Relaxed point defects in Th5N6H2 (R-3m)

Each is one defect in a periodic cell, named by the atoms that it adds and removes. Nearby atoms may have rearranged, and its site needn't be the most stable one. Unless it was free, the lattice is the bulk crystal's, which may come from another functional.

One N vacancy (H14N41Th35, net moment 1 μB), relaxed in r2SCAN:
90
Lattice="7.8584 6.8055 0 -17.6813 -3.4028 0 7.8584 4.537 15.667" pbc="T T T"
Th 7.859 6.808 0.085
N -15.681 -2.243 1.186
N -9.821 1.093 1.192
N -5.911 1.15 1.222
N -2.002 1.155 1.186
N -3.925 4.537 1.195
N -0.002 4.509 1.226
N 3.95 4.542 1.227
Th -13.755 -1.125 2.985
Th -9.814 -1.136 2.985
Th -7.846 2.265 2.983
Th -3.935 2.263 2.985
Th -0.003 2.287 2.98
Th 1.966 5.67 2.994
Th 5.885 5.66 2.98
N -11.781 0.015 3.561
N -7.855 0.022 3.561
N -3.91 -0.013 3.562
N -5.91 3.4 3.56
N -1.954 3.389 3.563
N 1.947 3.393 3.564
N -13.75 -1.128 5.426
N -0.002 2.181 5.395
N -7.931 2.313 5.396
N -3.935 2.266 5.426
N -1.959 5.667 5.425
N 1.965 5.67 5.429
N 5.971 5.714 5.395
Th -11.779 0.004 5.969
Th -7.861 0.007 5.972
Th -5.901 3.408 5.97
Th -1.965 3.393 5.97
Th 1.96 3.395 5.973
Th 3.938 6.804 5.971
Th 7.859 6.806 6.154
H -9.821 1.12 7.146
H -5.899 1.14 7.104
H -3.928 4.537 7.105
H -0.001 4.529 7.105
H 3.937 4.539 7.104
H -1.979 1.139 7.152
H 9.837 7.949 7.154
H -11.786 -0.001 8.505
H -5.893 3.403 8.507
H -1.961 3.399 8.507
H 1.965 3.401 8.508
H 0.002 6.805 8.504
H 3.929 6.804 8.506
H 7.86 6.805 8.593
Th -9.822 1.128 9.68
Th -5.897 1.137 9.667
Th -3.924 4.537 9.669
Th 0.002 4.533 9.67
Th 3.93 4.538 9.669
Th 5.889 7.937 9.686
Th 9.83 7.943 9.689
N -7.857 2.27 10.226
N -3.932 2.27 10.224
N -0.001 2.267 10.228
N -1.96 5.666 10.224
N 1.964 5.675 10.217
N 5.89 5.666 10.225
N 11.797 9.076 10.225
N -9.822 1.131 12.083
N -3.92 4.537 12.096
N 0.003 4.534 12.098
N 3.926 4.539 12.097
N 1.958 7.945 12.095
N 5.889 7.932 12.104
N 9.829 7.942 12.108
Th -7.868 2.265 12.664
Th -3.934 2.27 12.655
Th -1.957 5.676 12.664
Th 1.964 5.679 12.656
Th 5.899 5.659 12.665
Th 7.853 9.071 12.662
Th 11.802 9.075 12.661
N -5.882 3.405 14.482
N -1.961 3.398 14.479
N 1.963 3.404 14.52
N 0.024 6.782 14.494
N 3.918 6.805 14.481
N 7.864 6.834 14.493
N 13.718 10.198 14.487
Th -3.922 4.537 15.656
Th 0.002 4.546 15.659
Th 3.935 4.535 15.659
Th 1.961 7.943 15.657
Th 5.892 7.933 15.653
Th 9.818 7.935 15.654
